Relaxed structures: P213 RhSi(100) on P42/mnm SnO2(100)

2 cells of RhSi(100) on 3 of SnO2(100), with [010] along [010]; the film is strained by +2.8% and +1.6% in the plane and −1.4% along its normal. The learned potential PET-MAD placed the film on the substrate, for up to three pairs of terminations. DFT then relaxed up to 6 Å on each side of the interface, with the rest of the substrate held and the rest of the film rigid, and the same atoms of each slab alone.

The interface (48 O, 20 Rh, 20 Si and 24 Sn atoms), relaxed in r2SCAN+rVV10:
112
Lattice="0 4.7519 0 -9.6145 0 0 0 0 43.2" pbc="T T F"
O -6.41 1.725 6.614
O -3.206 1.725 6.614
O -0.001 1.725 6.614
Sn -8.013 2.321 7.649
Sn -4.808 2.321 7.649
Sn -1.603 2.321 7.649
O -6.41 3.425 8.508
O -3.205 3.425 8.508
O 0 3.425 8.508
O -8.013 0.973 9.166
O -4.809 0.973 9.166
O -1.604 0.973 9.166
Sn -6.411 0.005 10.05
Sn -3.206 0.005 10.05
Sn -0.001 0.005 10.05
O -8.013 3.822 10.958
O -4.809 3.822 10.958
O -1.604 3.822 10.958
O -6.41 1.451 11.51
O -3.205 1.451 11.51
O 0 1.451 11.51
Sn -8.012 2.376 12.422
Sn -4.807 2.376 12.422
Sn -1.602 2.376 12.422
O -6.41 3.3 13.346
O -3.205 3.3 13.346
O 0 3.3 13.346
O -8.012 0.923 13.875
O -4.807 0.923 13.875
O -1.602 0.923 13.875
Sn -6.41 0 14.799
Sn -3.205 0 14.799
Sn 0 0 14.799
O -8.012 3.828 15.722
O -4.807 3.828 15.722
O -1.602 3.828 15.722
O -6.41 1.452 16.251
O -3.205 1.452 16.251
O 0 1.452 16.251
Sn -8.012 2.376 17.174
Sn -4.807 2.376 17.174
Sn -1.602 2.376 17.174
O -6.41 3.3 18.098
O -3.205 3.3 18.098
O 0 3.3 18.098
O -8.012 0.923 18.627
O -4.807 0.923 18.627
O -1.602 0.923 18.627
Sn -6.41 0 19.55
Sn -3.205 0 19.55
Sn 0 0 19.55
O -1.599 3.821 20.428
O -8.008 3.827 20.483
O -4.825 3.824 20.477
O -9.603 1.433 21.026
O -3.227 1.44 20.995
O -6.431 1.452 21.047
Sn -4.827 2.381 21.947
Sn -1.61 2.373 21.857
Sn -8.025 2.399 21.971
O -3.182 3.35 22.72
O -0.056 3.354 22.793
O -6.435 3.287 22.96
O -8.048 0.912 23.442
O -4.79 0.889 23.382
O -1.658 1.016 23.4
Sn -3.217 4.696 24.226
Sn -0.07 0.037 24.272
Sn -6.423 0.024 24.441
O -4.433 3.297 25.066
O -8.53 3.41 25.276
O -1.688 3.969 25.341
Si -9.122 2.859 26.726
Si -4.61 2.966 26.678
Rh -5.489 0.696 26.828
Rh -0.626 0.795 26.849
Si -3.091 0.925 27.463
Rh -2.144 3.142 27.471
Si -7.804 0.79 27.555
Rh -6.822 3.056 27.766
Si -5.342 1.636 29.036
Si -0.572 1.701 29.01
Rh -9.27 3.984 28.95
Rh -4.392 4.059 28.976
Si -2.064 4.021 29.74
Rh -7.876 1.647 29.937
Rh -2.985 1.702 29.862
Si -6.934 4.054 29.879
Rh -0.636 0.726 31.245
Rh -5.392 0.756 31.265
Si -9.327 3.142 31.285
Si -4.491 3.153 31.273
Si -7.763 0.745 32.116
Si -2.956 0.745 32.116
Rh -6.837 3.137 32.158
Rh -2.029 3.137 32.158
Rh -9.263 4.03 33.53
Rh -4.456 4.03 33.53
Si -5.351 1.664 33.577
Si -0.543 1.664 33.577
Rh -7.81 1.631 34.356
Rh -3.002 1.631 34.356
Si -6.902 4.061 34.404
Si -2.095 4.061 34.404
Rh -5.362 0.787 35.808
Rh -0.554 0.787 35.808
Si -9.347 3.178 35.946
Si -4.54 3.178 35.946
Si -7.756 0.681 36.573
Si -2.949 0.681 36.573
Rh -6.962 3.14 36.553
Rh -2.154 3.14 36.553

The strained slab of P213 RhSi(100) alone (20 Rh and 20 Si atoms), relaxed in r2SCAN+rVV10:
40
Lattice="0 4.7519 0 -9.6145 0 0 0 0 23.04" pbc="T T F"
Rh -5.342 0.754 6.654
Rh -0.534 0.754 6.654
Si -9.362 3.026 6.686
Si -4.554 3.026 6.686
Si -7.745 0.783 7.247
Si -2.938 0.783 7.247
Rh -6.936 3.14 7.392
Rh -2.129 3.14 7.392
Si -5.405 1.656 8.824
Si -0.598 1.656 8.824
Rh -9.284 4.012 8.851
Rh -4.477 4.011 8.851
Si -6.934 4.025 9.636
Si -2.127 4.025 9.636
Rh -7.843 1.648 9.677
Rh -3.035 1.648 9.677
Rh -5.449 0.759 11.081
Rh -0.642 0.759 11.081
Si -9.344 3.12 11.112
Si -4.537 3.12 11.112
Si -7.81 0.744 11.925
Si -3.002 0.744 11.925
Rh -6.883 3.136 11.967
Rh -2.076 3.136 11.967
Rh -9.309 4.028 13.339
Rh -4.502 4.028 13.339
Si -5.397 1.663 13.386
Si -0.59 1.663 13.386
Rh -7.856 1.63 14.165
Rh -3.049 1.63 14.165
Si -6.949 4.059 14.213
Si -2.141 4.059 14.213
Rh -5.408 0.786 15.617
Rh -0.601 0.786 15.617
Si -9.393 3.176 15.755
Si -4.586 3.176 15.755
Si -7.802 0.679 16.382
Si -2.995 0.679 16.382
Rh -7.008 3.138 16.362
Rh -2.201 3.138 16.362
